Relaxed surfaces of Y2Mn2O7 (Fd-3m)

Miller indices refer to the conventional cell with roughly a = 9.9 Å. A slab's termination, or an adsorbate's site, needn't be the most stable one. Unless it was free, the lattice is the bulk crystal's, which may come from another functional.

A (110) slab (12 Mn, 42 O and 12 Y atoms, net moment 36 μB), relaxed in r2SCAN+U:
66
Lattice="7.0103 0 0 0 9.914 0 0 0 25.8154" pbc="T T F"
Y 5.255 1.944 6.469
O 3.832 8.719 6.689
O 6.674 8.734 6.68
O 0.211 1.304 6.793
O 3.292 1.295 6.787
Mn 5.258 7.956 7.07
O 5.253 3.641 7.843
O 1.747 6.148 8.039
Mn 0.078 0.121 8.106
Mn 3.421 0.118 8.106
O 5.251 6.513 8.085
O 1.749 9.313 8.242
O 5.255 0.72 8.254
O 1.749 3.404 8.266
Y 0.087 4.867 8.398
Y 3.411 4.868 8.399
O 3.852 8.628 9.549
O 6.656 8.623 9.543
O 0.324 1.268 9.584
O 3.172 1.269 9.58
Y 1.749 7.547 9.697
Y 5.253 2.433 9.872
Mn 1.749 2.49 9.893
Mn 5.253 7.421 9.961
O 3.826 6.173 10.236
O 6.675 6.171 10.235
O 0.269 3.673 10.283
O 3.23 3.672 10.284
O 5.253 1.237 11.657
O 1.75 1.652 11.657
O 5.253 4.205 11.657
Mn 3.498 4.951 11.657
Mn 7.006 4.95 11.657
O 1.748 5.65 11.658
O 5.256 8.199 11.657
O 1.748 8.595 11.657
Y 0.03 9.897 11.656
Y 3.465 9.899 11.657
O 0.269 3.673 13.031
O 3.23 3.672 13.03
O 3.826 6.173 13.078
O 6.675 6.171 13.079
Y 5.254 2.432 13.444
Mn 1.748 2.49 13.421
Mn 5.252 7.421 13.354
Y 1.749 7.546 13.616
O 0.324 1.268 13.731
O 3.172 1.269 13.734
O 3.852 8.628 13.766
O 6.656 8.623 13.772
Y 0.087 4.866 14.916
Y 3.411 4.868 14.915
O 1.749 3.404 15.048
O 5.255 0.72 15.06
O 1.749 9.313 15.072
Mn 0.079 0.121 15.208
Mn 3.421 0.118 15.209
O 5.251 6.514 15.229
O 1.748 6.148 15.275
O 5.253 3.641 15.472
Mn 5.258 7.956 16.245
O 0.211 1.303 16.521
O 3.293 1.295 16.528
O 3.832 8.719 16.626
O 6.675 8.734 16.634
Y 5.255 1.944 16.845

A (110) slab with H added as an adsorbate (1 H, 12 Mn, 42 O and 12 Y atoms, net moment 37 μB), relaxed in r2SCAN+U with the first 16 atoms held:
67
Lattice="7.0103 0 0 0 9.914 0 0 0 25.8154" pbc="T T F"
Y 5.255 1.944 6.469
O 3.832 8.719 6.689
O 6.674 8.734 6.68
O 0.211 1.304 6.793
O 3.292 1.295 6.787
Mn 5.258 7.956 7.07
O 5.253 3.641 7.843
O 1.747 6.148 8.039
Mn 0.078 0.121 8.106
Mn 3.421 0.118 8.106
O 5.251 6.513 8.085
O 1.749 9.313 8.242
O 5.255 0.72 8.254
O 1.749 3.404 8.266
Y 0.087 4.867 8.398
Y 3.411 4.868 8.399
O 3.855 8.616 9.542
O 6.653 8.612 9.536
O 0.302 1.283 9.555
O 3.194 1.283 9.552
Y 1.749 7.55 9.69
Y 5.253 2.449 9.872
Mn 1.749 2.473 9.883
Mn 5.253 7.411 9.967
O 0.271 3.674 10.325
O 3.228 3.673 10.326
O 3.832 6.158 10.259
O 6.67 6.155 10.259
Y 0.033 0.017 11.617
Y 3.463 0.016 11.62
O 1.75 1.59 11.551
O 1.747 8.616 11.625
O 5.253 1.272 11.665
O 5.253 4.198 11.736
Mn 0 4.96 11.711
Mn 3.495 4.96 11.712
O 1.748 5.675 11.695
O 5.257 8.214 11.658
O 3.84 6.215 13.099
O 6.661 6.212 13.099
O 0.311 3.762 13.194
O 3.189 3.762 13.194
Mn 5.253 7.461 13.349
Mn 1.748 2.472 13.381
Y 5.253 2.493 13.453
Y 1.748 7.568 13.559
O 0.297 1.266 13.684
O 3.198 1.268 13.687
O 6.655 8.646 13.782
O 3.853 8.652 13.772
Y 0.054 4.994 15.029
Y 3.444 4.995 15.03
O 1.749 9.347 15.045
O 5.254 0.737 15.069
Mn 0.078 0.15 15.163
Mn 3.42 0.147 15.165
O 1.747 6.249 15.237
O 5.252 6.556 15.3
O 5.253 3.686 15.523
O 1.749 3.68 15.767
H 1.748 2.766 16.111
Mn 5.258 8.05 16.256
O 0.246 1.404 16.432
O 3.256 1.398 16.436
O 3.827 8.799 16.648
O 6.68 8.812 16.656
Y 5.255 1.961 16.832

A (110) slab with H added as an adsorbate (1 H, 12 Mn, 42 O and 12 Y atoms, net moment 37 μB), relaxed in r2SCAN+U with the first 16 atoms held:
67
Lattice="7.0103 0 0 0 9.914 0 0 0 25.8154" pbc="T T F"
Y 5.255 1.944 6.469
O 3.832 8.719 6.689
O 6.674 8.734 6.68
O 0.211 1.304 6.793
O 3.292 1.295 6.787
Mn 5.258 7.956 7.07
O 5.253 3.641 7.843
O 1.747 6.148 8.039
Mn 0.078 0.121 8.106
Mn 3.421 0.118 8.106
O 5.251 6.513 8.085
O 1.749 9.313 8.242
O 5.255 0.72 8.254
O 1.749 3.404 8.266
Y 0.087 4.867 8.398
Y 3.411 4.868 8.399
O 0.326 1.272 9.559
O 3.174 1.287 9.56
O 3.844 8.629 9.552
O 6.655 8.63 9.611
Y 1.746 7.523 9.732
Y 5.293 2.442 9.874
Mn 1.735 2.494 9.879
Mn 5.24 7.427 10.012
O 3.822 6.167 10.243
O 0.269 3.671 10.267
O 3.233 3.661 10.281
O 6.671 6.173 10.251
Y 3.416 0.08 11.497
O 5.275 1.216 11.637
O 1.696 1.641 11.619
O 5.26 4.197 11.641
O 1.757 5.616 11.635
Mn 0.007 4.925 11.655
Mn 3.503 4.925 11.659
O 5.164 8.181 11.743
O 1.806 8.575 11.724
Y 7.008 9.806 11.717
O 0.258 3.637 13.012
O 3.245 3.62 13.019
O 3.827 6.135 13.096
O 6.727 6.145 13.07
Y 5.278 2.405 13.447
Mn 1.744 2.451 13.395
Mn 5.298 7.292 13.437
O 3.146 1.152 13.611
Y 1.81 7.542 13.717
O 0.343 1.214 13.752
O 6.703 8.575 13.774
O 3.948 8.374 14.326
Y 3.443 4.762 14.942
Y 0.084 4.857 14.941
O 5.254 0.747 14.978
O 1.708 3.371 14.997
Mn 0.067 0.035 15.198
O 5.316 6.388 15.213
O 1.77 9.318 15.17
Mn 3.397 0.263 15.255
O 1.815 6.091 15.318
O 5.322 3.562 15.497
Mn 4.888 8.021 16.043
O 3.176 1.677 16.252
O 6.672 8.442 16.533
O 0.137 1.045 16.666
Y 5.187 1.797 16.875
O 4.119 9.387 16.886
H 6.812 9.01 17.304

A (110) slab with H added as an adsorbate (1 H, 12 Mn, 42 O and 12 Y atoms, net moment 37 μB), relaxed in r2SCAN+U with the first 16 atoms held:
67
Lattice="7.0103 0 0 0 9.914 0 0 0 25.8154" pbc="T T F"
Y 5.255 1.944 6.469
O 3.832 8.719 6.689
O 6.674 8.734 6.68
O 0.211 1.304 6.793
O 3.292 1.295 6.787
Mn 5.258 7.956 7.07
O 5.253 3.641 7.843
O 1.747 6.148 8.039
Mn 0.078 0.121 8.106
Mn 3.421 0.118 8.106
O 5.251 6.513 8.085
O 1.749 9.313 8.242
O 5.255 0.72 8.254
O 1.749 3.404 8.266
Y 0.087 4.867 8.398
Y 3.411 4.868 8.399
O 3.835 8.616 9.498
O 6.672 8.611 9.49
O 0.328 1.273 9.587
O 3.169 1.274 9.583
Y 1.748 7.563 9.645
Y 5.254 2.435 9.874
Mn 1.749 2.494 9.907
Mn 5.253 7.437 9.944
O 0.277 3.686 10.307
O 3.222 3.685 10.307
O 3.808 6.171 10.288
O 6.694 6.169 10.287
O 5.257 8.261 11.55
O 5.253 1.213 11.628
O 1.747 8.56 11.625
Y 0.013 9.854 11.628
Y 3.485 9.851 11.625
O 1.751 1.647 11.678
O 5.253 4.181 11.682
Mn 3.506 4.92 11.721
Mn 6.999 4.92 11.721
O 1.748 5.617 11.816
O 0.25 3.601 13.079
O 3.249 3.601 13.079
O 6.666 6.071 13.249
O 3.836 6.073 13.251
Mn 5.253 7.411 13.349
Mn 1.749 2.429 13.443
Y 5.253 2.324 13.452
Y 1.748 7.433 13.465
O 0.343 1.19 13.75
O 3.796 8.587 13.691
O 6.712 8.584 13.698
O 3.153 1.191 13.754
O 5.255 0.574 15.02
Y 0.02 4.743 15.017
Y 3.478 4.745 15.019
O 1.75 3.423 15.111
O 1.749 9.115 15.077
Mn 0.077 9.874 15.167
Mn 3.422 9.871 15.169
O 5.253 3.436 15.429
O 1.747 6.194 15.546
O 5.255 5.995 15.98
H 1.751 7.011 16.072
O 0.207 1.11 16.526
O 3.299 1.099 16.534
Mn 5.256 7.659 16.479
O 3.83 8.518 16.571
O 6.671 8.537 16.584
Y 5.257 1.746 16.832

A (110) slab with H added as an adsorbate (1 H, 12 Mn, 42 O and 12 Y atoms, net moment 37 μB), relaxed in r2SCAN+U with the first 16 atoms held:
67
Lattice="7.0103 0 0 0 9.914 0 0 0 25.8154" pbc="T T F"
Y 5.255 1.944 6.469
O 3.832 8.719 6.689
O 6.674 8.734 6.68
O 0.211 1.304 6.793
O 3.292 1.295 6.787
Mn 5.258 7.956 7.07
O 5.253 3.641 7.843
O 1.747 6.148 8.039
Mn 0.078 0.121 8.106
Mn 3.421 0.118 8.106
O 5.251 6.513 8.085
O 1.749 9.313 8.242
O 5.255 0.72 8.254
O 1.749 3.404 8.266
Y 0.087 4.867 8.398
Y 3.411 4.868 8.399
O 3.834 8.616 9.503
O 6.675 8.613 9.498
O 0.329 1.276 9.585
O 3.167 1.276 9.583
Y 1.75 7.546 9.683
Y 5.252 2.432 9.873
Mn 1.748 2.506 9.889
Mn 5.252 7.44 9.942
O 0.274 3.685 10.307
O 3.226 3.682 10.306
O 3.822 6.168 10.274
O 6.679 6.165 10.277
O 5.252 1.228 11.64
O 5.255 8.271 11.556
Y 0.003 9.843 11.62
Y 3.494 9.837 11.628
O 1.745 1.662 11.659
O 5.255 4.175 11.719
Mn 3.497 4.94 11.712
Mn 7.009 4.94 11.717
O 1.748 5.654 11.736
O 1.745 8.57 11.653
O 0.318 3.654 13.112
O 3.189 3.651 13.098
O 3.847 6.108 13.194
O 6.654 6.099 13.208
Mn 1.749 2.399 13.364
Y 5.253 2.402 13.433
Mn 5.254 7.43 13.354
Y 1.741 7.455 13.59
O 0.33 1.21 13.7
O 3.166 1.204 13.69
O 3.809 8.606 13.748
O 6.694 8.605 13.748
O 5.249 0.639 15.018
Y 0.029 4.844 15.02
Y 3.484 4.862 15.001
O 1.745 9.224 15.065
Mn 0.069 0.024 15.157
Mn 3.42 0.021 15.15
O 1.772 3.215 15.228
O 1.75 6.035 15.292
O 5.251 3.483 15.451
H 1.889 2.446 15.84
O 5.258 6.129 15.87
O 3.236 1.274 16.448
Mn 5.252 7.792 16.422
O 0.226 1.243 16.476
O 3.85 8.679 16.602
O 6.655 8.673 16.602
Y 5.243 1.811 16.817

A (110) slab with H added as an adsorbate (1 H, 12 Mn, 42 O and 12 Y atoms, net moment 37 μB), relaxed in r2SCAN+U with the first 16 atoms held:
67
Lattice="7.0103 0 0 0 9.914 0 0 0 25.8154" pbc="T T F"
Y 5.255 1.944 6.469
O 3.832 8.719 6.689
O 6.674 8.734 6.68
O 0.211 1.304 6.793
O 3.292 1.295 6.787
Mn 5.258 7.956 7.07
O 5.253 3.641 7.843
O 1.747 6.148 8.039
Mn 0.078 0.121 8.106
Mn 3.421 0.118 8.106
O 5.251 6.513 8.085
O 1.749 9.313 8.242
O 5.255 0.72 8.254
O 1.749 3.404 8.266
Y 0.087 4.867 8.398
Y 3.411 4.868 8.399
O 6.666 8.622 9.545
O 0.323 1.283 9.564
O 3.169 1.275 9.557
O 3.855 8.628 9.603
Y 1.756 7.527 9.727
Y 5.217 2.441 9.876
Mn 1.759 2.496 9.875
Mn 5.266 7.423 10.009
O 6.677 6.161 10.242
O 0.264 3.663 10.279
O 3.226 3.671 10.277
O 3.833 6.171 10.258
Y 0.07 0.055 11.501
O 5.242 1.216 11.635
O 1.787 1.646 11.613
O 1.74 5.622 11.641
O 5.241 4.191 11.657
Mn 3.487 4.929 11.666
Mn 7.001 4.923 11.663
O 5.343 8.18 11.734
O 1.7 8.572 11.714
Y 3.498 9.816 11.719
O 0.261 3.628 13.025
O 3.219 3.653 13.046
O 3.785 6.135 13.095
O 6.673 6.141 13.088
Mn 1.765 2.425 13.366
Mn 5.203 7.312 13.444
Y 5.221 2.394 13.453
O 0.36 1.142 13.618
O 3.158 1.208 13.702
Y 1.72 7.516 13.692
O 3.819 8.582 13.742
O 6.59 8.392 14.281
Y 0.015 4.819 14.916
O 5.28 0.717 14.966
O 1.741 3.306 15.05
Y 3.421 4.825 14.981
Mn 3.456 0.002 15.233
Mn 0.105 0.145 15.21
O 5.186 6.379 15.225
O 1.741 9.264 15.157
O 1.701 6.057 15.3
O 5.238 3.517 15.518
H 1.117 2.242 15.89
Mn 5.525 8.013 16.131
O 0.435 1.621 16.308
O 3.306 1.243 16.512
O 3.895 8.611 16.493
Y 5.285 1.67 16.884
O 6.43 9.401 16.861

A (110) slab (12 Mn, 42 O and 12 Y atoms, net moment 36 μB), relaxed in r2SCAN+U with the first 16 atoms held:
66
Lattice="7.0103 0 0 0 9.914 0 0 0 25.8154" pbc="T T F"
Y 5.255 1.944 6.469
O 3.832 8.719 6.689
O 6.674 8.734 6.68
O 0.211 1.304 6.793
O 3.292 1.295 6.787
Mn 5.258 7.956 7.07
O 5.253 3.641 7.843
O 1.747 6.148 8.039
Mn 0.078 0.121 8.106
Mn 3.421 0.118 8.106
O 5.251 6.513 8.085
O 1.749 9.313 8.242
O 5.255 0.72 8.254
O 1.749 3.404 8.266
Y 0.087 4.867 8.398
Y 3.411 4.868 8.399
O 6.667 8.618 9.541
O 0.323 1.286 9.559
O 3.171 1.28 9.551
O 3.855 8.628 9.606
Y 1.758 7.524 9.73
Y 5.214 2.442 9.871
Mn 1.76 2.497 9.876
Mn 5.267 7.423 10.014
O 6.675 6.16 10.246
O 0.262 3.665 10.282
O 3.224 3.675 10.283
O 3.832 6.17 10.265
Y 0.072 0.05 11.482
O 5.24 1.214 11.627
O 1.8 1.647 11.602
O 1.737 5.625 11.646
O 5.235 4.19 11.666
Mn 3.481 4.934 11.676
Mn 6.998 4.923 11.668
O 5.349 8.178 11.738
O 1.699 8.566 11.721
Y 3.499 9.81 11.724
O 0.257 3.627 13.026
O 3.204 3.665 13.072
O 3.789 6.134 13.112
O 6.673 6.133 13.104
Mn 1.757 2.417 13.369
Y 5.21 2.407 13.433
Mn 5.214 7.316 13.458
O 0.368 1.127 13.559
O 3.163 1.213 13.698
Y 1.718 7.522 13.707
O 3.826 8.586 13.746
O 6.601 8.396 14.291
O 5.298 0.739 14.943
Y 0.007 4.798 14.929
O 1.691 3.233 15.047
Y 3.432 4.835 14.994
Mn 3.479 0.019 15.232
Mn 0.153 0.224 15.179
O 1.762 9.289 15.154
O 1.698 6.032 15.306
O 5.19 6.41 15.25
O 5.223 3.533 15.51
Mn 5.572 8.077 16.112
O 0.47 1.685 16.169
O 3.354 1.243 16.531
O 3.933 8.626 16.491
Y 5.321 1.693 16.864
O 6.483 9.478 16.857
